Relaxed structures: La2Ni3AgSi4

One point defect at a time was put into La2Ni3AgSi4: Ni vacancy (4-fold site); Ag interstitial. The perfect cell has 30 atoms. Its lattice was held, and the atoms relaxed.

A neutral Ni vacancy (4-fold site) in La2Ni3AgSi4 (P-4m2), 30-atom cell, relaxed in r2SCAN:
{"group": "C222", "cell": {"a": 5.856, "b": 17.569, "c": 9.865}, "sites": [["Ag", "2b", 0, 0.5, 0], ["Ag", "4g", 0, 0.1643, 0], ["La", "4k", 0.25, 0.25, 0.7404], ["La", "8l", 0.2408, 0.082, 0.2576], ["Ni", "4g", 0, 0.3324, 0], ["Ni", "4k", 0.25, 0.25, 0.385], ["Ni", "8l", 0.2479, 0.4163, 0.6142], ["Si", "2c", 0, 0.5, 0.5], ["Si", "2d", 0, 0, 0.5], ["Si", "4h", 0, 0.1672, 0.5], ["Si", "4h", 0, 0.3333, 0.5], ["Si", "4k", 0.25, 0.25, 0.1414], ["Si", "8l", 0.2215, 0.4081, 0.8522]]}

A neutral Ni vacancy (4-fold site) in La2Ni3AgSi4 (P-4m2), 30-atom cell, relaxed in PBEsol:
{"group": "C222", "cell": {"a": 5.81, "b": 17.429, "c": 9.764}, "sites": [["Ag", "2b", 0, 0.5, 0], ["Ag", "4g", 0, 0.1648, 0], ["La", "4k", 0.25, 0.25, 0.7399], ["La", "8l", 0.2416, 0.0822, 0.2579], ["Ni", "4g", 0, 0.3315, 0], ["Ni", "4k", 0.25, 0.25, 0.3845], ["Ni", "8l", 0.2487, 0.4166, 0.6155], ["Si", "2c", 0, 0.5, 0.5], ["Si", "2d", 0, 0, 0.5], ["Si", "4h", 0, 0.1669, 0.5], ["Si", "4h", 0, 0.3337, 0.5], ["Si", "4k", 0.25, 0.25, 0.1425], ["Si", "8l", 0.2223, 0.4083, 0.8529]]}

A neutral Ag interstitial in La2Ni3AgSi4 (P-4m2), 30-atom cell, relaxed in r2SCAN:
31
Lattice="-4.141 -4.141 0 -4.141 8.2821 0 0 0 -9.8648" pbc="T T T"
Ag -2.253 -2.022 -9.795
Ag -6.223 1.911 -9.831
Ag -2.452 2.349 -9.847
Si -6.145 4.221 -8.307
Si -2.467 4.202 -8.285
Si -2.375 0.051 -8.215
La -4.369 -2.064 -7.3
La -4.3 6.388 -7.32
La -4.362 2.093 -7.187
Ni -2.275 0.069 -5.973
Ni -6.392 4.215 -6.041
Ni -2.295 4.21 -6.018
Si -2.263 -2.015 -4.954
Si -4.387 0.006 -4.928
Si -0.181 0.06 -4.913
Si -6.458 2.138 -4.922
Si -2.24 2.166 -4.912
Si -4.327 4.279 -4.941
Ni -4.348 2.156 -3.864
Ni -4.345 -2.039 -3.794
Ni -4.338 6.305 -3.776
La -2.342 0.02 -2.683
La -6.351 4.255 -2.674
La -2.26 4.236 -2.611
Si -4.345 2.293 -1.555
Si -4.376 -2.21 -1.433
Si -4.31 6.348 -1.355
Ni -7.399 4.02 -0.264
Ni -1.236 0.231 -0.231
Ag -4.266 0.017 -0.036
Ni -4.409 4.225 -0.006

A neutral Ag interstitial in La2Ni3AgSi4 (P-4m2), 30-atom cell, relaxed in PBEsol:
31
Lattice="-4.1081 -4.1081 0 -4.1081 8.2162 0 0 0 -9.7638" pbc="T T T"
Ag -2.235 -2.006 -9.69
Ag -6.174 1.894 -9.727
Ag -2.435 2.336 -9.745
Si -6.088 4.184 -8.215
Si -2.444 4.169 -8.196
Si -2.371 0.051 -8.128
La -4.336 -2.053 -7.227
La -4.265 6.339 -7.243
La -4.327 2.078 -7.114
Ni -6.345 4.181 -5.979
Ni -2.272 4.178 -5.957
Ni -2.255 0.07 -5.913
Si -2.245 -1.998 -4.905
Si -4.345 0.009 -4.879
Si -0.181 0.061 -4.86
Si -6.404 2.123 -4.871
Si -2.224 2.147 -4.861
Si -4.294 4.238 -4.89
Ni -4.313 2.134 -3.822
Ni -4.308 -2.02 -3.747
Ni -4.305 6.253 -3.728
La -2.323 0.021 -2.655
La -6.3 4.22 -2.647
La -2.243 4.201 -2.586
Si -4.313 2.268 -1.541
Si -4.339 -2.182 -1.419
Si -4.272 6.292 -1.348
Ni -7.339 3.986 -0.265
Ni -1.237 0.231 -0.237
Ag -4.233 0.017 -0.04
Ni -4.371 4.199 -0.019
